Relaxed structures: TiN(001) on TiC(001) (rock salt structure)

The metal film is strained to fit the substrate, and the learned potential PET-MAD placed it. DFT then relaxed the substrate's upper half and the film's two nearest planes, with the rest of the film rigid.

The substrate's slab alone (20 C and 20 Ti atoms), relaxed in r2SCAN+rVV10:
40
Lattice="3.0553 6.1106 0 -6.1106 3.0553 0 0 0 26.4756" pbc="T T F"
C -1.527 1.527 5.5
C -4.583 4.582 5.5
C -1.527 4.582 5.5
C 1.528 4.582 5.5
C -1.527 7.637 5.5
Ti 0 0 5.599
Ti -3.055 3.055 5.599
Ti 0 3.055 5.599
Ti -3.055 6.11 5.599
Ti 0 6.11 5.599
C 0 0 7.687
Ti -1.528 1.528 7.687
C -3.055 3.055 7.687
C 0 3.055 7.687
Ti -4.583 4.583 7.687
Ti -1.528 4.583 7.687
Ti 1.528 4.583 7.687
C -3.055 6.111 7.687
C 0 6.111 7.687
Ti -1.528 7.638 7.687
Ti 0 0 9.822
C -1.528 1.528 9.841
Ti -3.055 3.055 9.822
Ti 0 3.055 9.822
C -4.583 4.583 9.841
C -1.528 4.583 9.841
C 1.528 4.583 9.841
Ti -3.055 6.111 9.822
Ti 0 6.111 9.822
C -1.528 7.638 9.841
Ti -1.528 1.527 11.923
Ti -4.583 4.583 11.923
Ti -1.527 4.583 11.923
Ti 1.528 4.583 11.923
Ti -1.528 7.638 11.923
C 0 0.001 12.029
C -3.056 3.056 12.029
C 0 3.056 12.029
C -3.056 6.112 12.029
C 0 6.112 12.029

The strained film alone (20 N and 20 Ti atoms), relaxed in r2SCAN+rVV10:
40
Lattice="3.0553 6.1106 0 -6.1106 3.0553 0 0 0 26.4756" pbc="T T F"
N -2.412 1.328 14.337
N 0.033 3.161 14.337
N -4.245 3.772 14.337
N 2.477 4.995 14.337
N -1.801 5.606 14.337
Ti -0.273 1.022 14.485
Ti -2.106 3.467 14.485
Ti 0.338 5.3 14.485
Ti -3.939 5.911 14.485
Ti -1.495 7.744 14.485
N -0.273 1.022 16.451
Ti -2.412 1.328 16.478
Ti 0.033 3.161 16.478
N -2.106 3.467 16.451
Ti -4.245 3.772 16.478
Ti 2.477 4.995 16.478
N 0.338 5.3 16.451
Ti -1.801 5.606 16.478
N -3.939 5.911 16.451
N -1.495 7.744 16.451
Ti -0.274 1.022 18.559
N -2.413 1.327 18.559
N 0.032 3.161 18.559
Ti -2.107 3.466 18.559
N -4.246 3.772 18.559
N 2.476 4.994 18.559
Ti 0.337 5.299 18.559
N -1.801 5.605 18.559
Ti -3.94 5.91 18.559
Ti -1.496 7.744 18.559
N -0.274 1.022 20.672
Ti -2.413 1.327 20.672
Ti 0.032 3.161 20.672
N -2.107 3.466 20.672
Ti -4.246 3.772 20.672
Ti 2.476 4.994 20.672
N 0.337 5.299 20.672
Ti -1.802 5.605 20.672
N -3.94 5.91 20.672
N -1.496 7.744 20.672
